Relaxed surfaces of Mn3Pd4In (Pmma)

Miller indices refer to the conventional cell with roughly a = 11.0 Å, b = 4.2 Å, c = 5.5 Å. A slab's termination, or an adsorbate's site, needn't be the most stable one. Unless it was free, the lattice is the bulk crystal's, which may come from another functional.

A (410) slab (10 In, 30 Mn and 40 Pd atoms), relaxed in r2SCAN:
80
Lattice="5.4636 0 0 0 19.8114 0 0 0 23.6807" pbc="T T F"
In 3.236 1.598 7.07
In 2.227 11.504 7.068
Mn 0.022 6.554 7.236
Mn 3.928 8.994 7.162
Mn 5.441 16.461 7.234
Mn 1.534 18.902 7.162
Mn 1.576 4.087 7.259
Pd 2.79 6.543 7.349
Pd 1.163 8.975 7.266
Mn 3.886 13.994 7.257
Pd 2.671 16.45 7.347
Pd 4.299 18.881 7.266
Pd 0.498 1.587 7.406
Pd 4.344 4.115 7.367
Pd 4.965 11.492 7.405
Pd 1.118 14.021 7.365
Pd 2.704 3.088 9.533
Pd 1.124 5.516 9.455
Mn 3.916 5.547 9.504
Pd 4.997 8.059 9.538
Pd 2.758 12.993 9.531
Pd 4.338 15.422 9.453
Mn 1.546 15.453 9.502
Pd 0.465 17.965 9.537
Mn 1.55 0.659 9.601
Pd 4.306 0.704 9.62
Mn 5.445 3.118 9.558
In 2.258 8.065 9.557
Pd 1.157 10.61 9.62
Mn 3.913 10.566 9.601
Mn 0.018 13.024 9.557
In 3.204 17.97 9.556
Pd 1.135 2.122 11.781
Mn 3.92 2.149 11.791
In 2.268 4.648 11.841
Pd 5.016 4.648 11.842
Mn 0 9.601 11.84
Pd 2.732 9.601 11.84
Pd 4.328 12.028 11.78
Mn 1.543 12.055 11.79
Pd 0.448 14.554 11.839
In 3.195 14.554 11.839
Mn 0 19.507 11.84
Pd 2.732 19.507 11.84
Mn 3.92 7.147 11.891
Pd 1.135 7.174 11.901
Mn 1.543 17.053 11.889
Pd 4.328 17.08 11.9
In 2.26 1.232 14.125
Pd 4.998 1.237 14.144
Pd 2.705 6.209 14.15
Mn 5.446 6.178 14.124
Mn 1.551 8.636 14.08
Pd 4.307 8.592 14.061
Pd 0.466 11.143 14.142
In 3.205 11.137 14.124
Mn 0.019 16.084 14.123
Pd 2.759 16.114 14.148
Pd 1.157 18.498 14.061
Mn 3.913 18.542 14.08
Mn 3.918 3.749 14.179
Pd 1.126 3.78 14.228
Mn 1.547 13.655 14.177
Pd 4.339 13.686 14.226
Pd 2.792 2.752 16.334
Pd 4.345 5.181 16.316
Pd 0.499 7.71 16.275
Pd 2.673 12.659 16.332
Pd 1.12 15.087 16.314
Pd 4.966 17.615 16.275
Pd 1.164 0.321 16.415
Mn 0.023 2.741 16.447
Mn 1.577 5.208 16.423
Pd 4.3 10.227 16.415
Mn 5.442 12.648 16.445
Mn 3.888 15.115 16.421
Mn 3.93 0.3 16.519
Mn 1.535 10.208 16.519
In 3.237 7.698 16.613
In 2.228 17.604 16.611

A (100) slab (4 In, 12 Mn and 16 Pd atoms), relaxed in r2SCAN:
32
Lattice="5.4636 0 0 0 8.2114 0 0 0 25.4207" pbc="T T F"
In 2.236 0 7.155
Pd 4.946 0 7.503
Mn 3.905 2.143 8.6
Mn 3.905 6.068 8.6
Pd 1.17 2.055 8.696
Pd 1.17 6.156 8.696
Pd 2.812 0 9.928
Mn 0.003 4.106 9.902
Pd 2.698 4.106 9.932
Mn 0.071 0 10.011
Pd 4.315 2.067 11.227
Pd 4.315 6.144 11.227
Mn 1.541 2.046 11.279
Mn 1.541 6.166 11.279
In 3.18 0 12.709
Pd 0.435 4.106 12.67
In 3.18 4.106 12.712
Pd 0.435 0 12.751
Mn 1.541 2.06 14.142
Mn 1.541 6.151 14.142
Pd 4.315 2.039 14.194
Pd 4.315 6.173 14.194
Mn 0.072 4.106 15.41
Mn 0.004 0 15.519
Pd 2.699 0 15.489
Pd 2.812 4.106 15.492
Pd 1.171 2.051 16.725
Pd 1.171 6.161 16.725
Mn 3.906 1.962 16.82
Mn 3.906 6.25 16.82
Pd 4.946 4.106 17.917
In 2.235 4.106 18.266

A (310) slab (8 In, 24 Mn and 32 Pd atoms, net moment 0.3 μB), relaxed in r2SCAN with the first 25 atoms held:
64
Lattice="5.4636 0 0 0 16.5679 0 0 0 24.939" pbc="T T F"
Pd 4.313 14.831 10.329
Pd 0.433 12.316 10.602
In 3.182 12.316 10.602
Mn 1.528 9.826 10.904
Pd 4.313 9.801 10.876
Mn 0 7.411 11.289
Pd 2.732 7.411 11.289
Pd 1.151 5.021 11.702
Mn 3.935 4.996 11.674
In 2.282 2.506 11.975
Pd 5.031 2.506 11.975
Pd 1.151 16.558 12.249
Mn 3.935 0.016 12.277
Mn 0 14.169 12.662
Pd 2.732 14.169 12.662
Mn 1.528 11.753 13.047
Pd 4.313 11.779 13.075
Pd 0.433 9.264 13.348
In 3.182 9.264 13.348
Pd 4.313 6.748 13.622
Mn 1.528 6.774 13.65
Mn 0 4.358 14.035
Pd 2.732 4.358 14.035
Mn 3.935 1.943 14.42
Pd 1.151 1.969 14.448
Mn 0.008 3.775 7.312
Pd 2.79 3.637 7.36
Mn 1.574 1.299 7.553
Pd 4.369 1.334 7.638
In 3.219 15.387 7.677
Pd 0.482 15.412 8.014
Mn 1.503 12.916 8.106
Pd 4.27 12.915 8.208
Mn 5.405 10.531 8.519
Pd 2.643 10.521 8.625
Mn 3.852 8.095 8.89
In 2.165 5.659 9.035
Pd 1.074 8.155 8.981
Pd 4.914 5.612 9.273
Pd 1.126 3.057 9.544
Mn 3.911 3.076 9.587
Pd 2.721 0.627 9.916
Mn 5.455 0.668 9.943
Mn 1.551 14.799 10.31
In 2.274 16.009 14.706
Pd 5.011 16.022 14.724
Pd 1.153 13.485 14.998
Mn 3.906 13.528 15.012
Pd 2.725 11.106 15.383
Mn 5.455 11.084 15.361
Pd 4.349 8.679 15.842
Mn 1.582 8.647 15.885
Pd 0.502 6.153 15.964
Pd 4.351 3.658 16.337
In 3.245 6.186 16.259
Mn 1.584 3.704 16.424
Pd 2.796 1.266 16.686
Mn 0.031 1.272 16.799
Pd 1.166 15.443 17.099
Mn 3.936 15.446 17.206
Pd 4.967 12.96 17.309
Pd 1.091 10.543 17.622
Mn 3.874 10.488 17.68
In 2.245 12.997 17.655

A (012) slab (10 In, 30 Mn and 40 Pd atoms), relaxed in r2SCAN:
80
Lattice="9.863 0 0 0 11.0807 0 0 0 24.1868" pbc="T T F"
In 1.253 8.311 6.976
Pd 6.173 8.311 7.337
Mn 3.893 6.865 7.385
Mn 3.893 9.756 7.385
Mn 6.459 0.015 7.522
Mn 6.459 5.526 7.522
Pd 8.808 6.862 7.458
Pd 8.808 9.759 7.458
Pd 1.543 5.593 7.611
Pd 1.543 11.028 7.611
Mn 9.025 1.303 7.691
In 1.794 2.77 7.726
Mn 9.025 4.237 7.691
Pd 4.158 1.314 7.795
Pd 4.158 4.227 7.795
Pd 6.666 2.77 7.926
Pd 2.777 8.311 9.428
In 7.709 8.31 9.494
Pd 5.36 6.81 9.63
Pd 5.36 9.811 9.63
Mn 0.473 6.869 9.65
Mn 0.473 9.752 9.65
Mn 3.02 0.014 9.807
Pd 7.95 0.022 9.831
Mn 3.02 5.526 9.807
Pd 7.95 5.518 9.832
Pd 0.687 1.323 9.993
Mn 5.57 1.339 9.969
Pd 0.687 4.217 9.993
Mn 5.57 4.202 9.969
Pd 3.219 2.77 10.19
In 8.202 2.77 10.188
In 4.303 8.311 11.7
Pd 9.241 8.311 11.732
Pd 1.958 6.839 11.904
Pd 1.958 9.782 11.904
Mn 6.917 6.866 11.959
Mn 6.917 9.755 11.959
Pd 4.54 0 12.093
Mn 9.471 0 12.093
Pd 4.54 5.54 12.093
Mn 9.471 5.54 12.093
Mn 2.163 1.325 12.228
Mn 2.163 4.215 12.228
Pd 7.122 1.298 12.283
Pd 7.122 4.242 12.283
In 4.777 2.77 12.487
Pd 9.701 2.77 12.455
In 0.878 8.31 13.999
Pd 5.861 8.311 13.997
Mn 3.51 6.879 14.217
Pd 8.393 6.863 14.193
Mn 3.51 9.742 14.217
Pd 8.393 9.758 14.194
Pd 1.13 5.563 14.355
Mn 6.06 5.555 14.38
Pd 1.13 11.058 14.355
Mn 6.06 11.066 14.38
Mn 8.606 1.329 14.537
Mn 8.606 4.211 14.537
Pd 3.72 1.27 14.557
Pd 3.72 4.27 14.557
In 1.37 2.77 14.693
Pd 6.303 2.77 14.759
Pd 2.413 8.31 16.261
Pd 4.922 6.854 16.392
Pd 4.922 9.767 16.391
Mn 0.054 6.843 16.496
In 7.286 8.31 16.461
Mn 0.054 9.778 16.496
Pd 7.536 0.053 16.576
Pd 7.536 5.488 16.576
Pd 0.272 1.321 16.729
Pd 0.272 4.219 16.729
Mn 2.621 5.555 16.665
Mn 2.621 11.066 16.665
Mn 5.187 1.324 16.802
Mn 5.187 4.215 16.802
Pd 2.906 2.77 16.85
In 7.826 2.77 17.211

A (210) slab (8 In, 24 Mn and 32 Pd atoms), relaxed in r2SCAN:
64
Lattice="5.4636 0 0 0 13.7916 0 0 0 27.5347" pbc="T T F"
Mn 0.03 4.602 7.31
Pd 2.818 4.475 7.389
Mn 1.615 2.209 8.021
Pd 4.407 2.269 8.107
Mn 3.767 9.159 8.067
Pd 0.964 9.185 8.168
In 2.083 6.768 8.581
In 3.289 13.59 8.601
Pd 4.825 6.761 8.859
Pd 0.546 13.693 8.94
Pd 4.42 11.23 9.5
Mn 1.646 11.283 9.51
Pd 1.133 4.309 9.64
Mn 3.916 4.339 9.693
Mn 0.004 2.043 10.499
Pd 2.73 2.001 10.474
Pd 2.701 8.911 10.463
Mn 5.431 8.94 10.51
Mn 3.883 6.632 11.343
Pd 1.125 6.659 11.328
Mn 1.567 13.519 11.323
Pd 4.316 13.548 11.306
In 3.252 11.128 12.05
In 2.282 4.247 12.137
Pd 0.504 11.149 12.098
Pd 5.028 4.25 12.156
Pd 1.158 1.823 12.897
Mn 3.935 1.847 12.898
Pd 4.315 8.724 12.912
Mn 1.544 8.755 12.919
Pd 2.728 13.335 13.745
Mn 5.461 13.346 13.75
Pd 2.728 6.478 13.79
Mn 5.461 6.466 13.786
Pd 1.158 4.198 14.639
Mn 3.935 4.174 14.637
Mn 1.544 11.058 14.616
Pd 4.314 11.088 14.624
In 2.282 1.774 15.398
Pd 5.028 1.77 15.38
Pd 0.505 8.663 15.437
In 3.252 8.684 15.486
Mn 1.567 6.293 16.213
Pd 4.316 6.264 16.229
Pd 1.125 13.153 16.208
Mn 3.883 13.181 16.193
Mn 0.004 3.977 17.037
Mn 5.43 10.872 17.025
Pd 2.73 4.02 17.062
Pd 2.701 10.901 17.073
Mn 3.916 1.682 17.843
Pd 1.132 1.712 17.896
Mn 1.647 8.529 18.026
Pd 4.42 8.582 18.036
Pd 0.546 6.119 18.596
Pd 4.824 13.051 18.677
In 3.289 6.222 18.935
In 2.082 13.044 18.956
Pd 4.407 3.751 19.429
Pd 0.963 10.627 19.367
Mn 1.615 3.812 19.515
Mn 3.766 10.653 19.468
Pd 2.817 1.546 20.147
Mn 0.029 1.418 20.226
